Relaxed structures: Si0.46875Ge0.53125/Si0.59375Ge0.40625 on Si0.46875Ge0.53125(001)

Each layer is strained to the substrate's lattice, and an alloy is one quasirandom cell.

Bulk Si0.59375Ge0.40625, strained in its (001) plane (13 Ge and 19 Si atoms), relaxed in r2SCAN+rVV10:
32
Lattice="7.8461 0 0 0 7.8461 0 0 0 10.9755" pbc="T T T"
Ge 0.015 0.026 0.711
Ge 0.011 3.898 0.717
Si 3.911 3.952 0.723
Ge 3.908 7.815 0.719
Si 1.958 0.003 2.114
Si 1.986 3.922 2.088
Si 5.86 3.945 2.057
Si 5.888 7.826 2.083
Si 1.972 1.969 3.435
Ge 5.873 1.973 3.442
Si 1.941 5.878 3.414
Si 5.906 5.874 3.419
Si 0.032 1.993 4.785
Si 3.889 1.966 4.813
Si 0.009 5.851 4.764
Ge 3.915 5.881 4.791
Si 3.909 0.025 6.145
Si 0.038 3.929 6.141
Ge 0.014 7.839 6.12
Si 3.887 3.898 6.163
Ge 5.859 0.004 7.513
Si 1.959 3.922 7.536
Ge 5.888 3.918 7.482
Ge 1.988 0 7.566
Si 1.941 1.994 8.914
Ge 5.907 1.97 8.934
Si 1.994 5.851 8.907
Ge 5.85 5.874 8.926
Si 0.03 1.967 10.286
Ge 3.892 1.995 10.314
Ge 0.033 5.88 10.277
Si 3.889 5.851 10.306

A superlattice of the two layers (46 Ge and 50 Si atoms), relaxed in r2SCAN:
96
Lattice="7.8461 0 0 0 7.8461 0 0 0 33.0713" pbc="T T T"
Ge 3.95 0.024 0.695
Ge 7.817 0.003 0.675
Ge 0.021 3.924 0.683
Ge 3.901 3.902 0.692
Si 5.885 0.029 2.097
Si 1.962 3.928 2.08
Ge 5.882 3.896 2.109
Ge 1.96 7.842 2.088
Si 5.867 1.931 3.48
Ge 1.98 1.994 3.476
Ge 1.984 5.852 3.493
Ge 5.862 5.919 3.484
Si 3.947 1.96 4.849
Ge 7.82 1.961 4.873
Si 3.926 5.885 4.89
Ge 7.843 5.884 4.91
Si 3.899 0.012 6.199
Si 3.957 3.91 6.199
Si 0.024 0.013 6.264
Si 7.814 3.91 6.264
Si 1.978 0.031 7.581
Ge 5.868 0.027 7.587
Ge 1.978 3.893 7.581
Si 5.868 3.895 7.588
Si 1.991 1.933 8.966
Si 5.854 1.989 8.967
Ge 1.992 5.917 8.97
Ge 5.853 5.853 8.97
Ge 0 1.96 10.319
Si 3.923 1.962 10.315
Si 3.926 5.885 10.368
Ge 7.841 5.887 10.376
Ge 3.96 0.014 11.717
Ge 3.894 3.91 11.717
Ge 7.808 0.017 11.793
Ge 0.028 3.907 11.784
Ge 1.986 0.008 13.145
Si 1.982 3.913 13.15
Si 5.856 0.032 13.178
Ge 5.863 3.891 13.162
Ge 2.001 5.856 14.539
Ge 5.845 5.906 14.546
Si 5.843 1.941 14.555
Ge 2.004 1.988 14.56
Ge 7.816 1.96 15.912
Ge 0.003 5.884 15.931
Si 3.952 1.981 15.959
Si 3.921 5.861 15.963
Si 3.932 3.923 17.313
Ge 3.923 7.842 17.328
Ge 0.002 0.005 17.358
Ge 7.837 3.916 17.352
Si 1.967 0.008 18.723
Si 1.996 3.914 18.681
Si 5.851 3.944 18.691
Si 5.881 7.824 18.721
Si 1.973 1.971 20.045
Si 1.951 5.873 20.013
Si 5.895 5.872 20.047
Ge 5.873 1.973 20.069
Si 0.036 1.994 21.399
Si 3.885 1.966 21.429
Si 0.015 5.848 21.365
Ge 3.908 5.879 21.413
Ge 0.018 7.835 22.728
Si 3.905 0.026 22.758
Si 0.041 3.931 22.75
Si 3.884 3.897 22.779
Ge 5.859 0.003 24.122
Si 1.959 3.922 24.148
Ge 5.89 3.918 24.092
Ge 1.988 0 24.179
Si 1.942 1.995 25.524
Ge 5.908 1.972 25.545
Si 1.994 5.85 25.518
Ge 5.849 5.873 25.538
Si 0.033 1.968 26.894
Ge 3.891 1.998 26.927
Si 3.887 5.848 26.919
Ge 0.035 5.879 26.887
Ge 0.018 0.027 28.29
Ge 0.016 3.898 28.302
Si 3.907 3.953 28.32
Ge 3.905 7.815 28.302
Si 5.868 3.946 29.637
Si 1.955 0.002 29.699
Si 1.979 3.924 29.693
Si 5.891 7.828 29.652
Si 1.967 1.96 31.03
Ge 5.877 1.97 31.011
Si 1.931 5.889 31.017
Si 5.916 5.88 30.985
Ge 3.934 5.888 32.347
Si 0.02 1.967 32.369
Si 3.901 1.961 32.377
Si 7.836 5.882 32.362
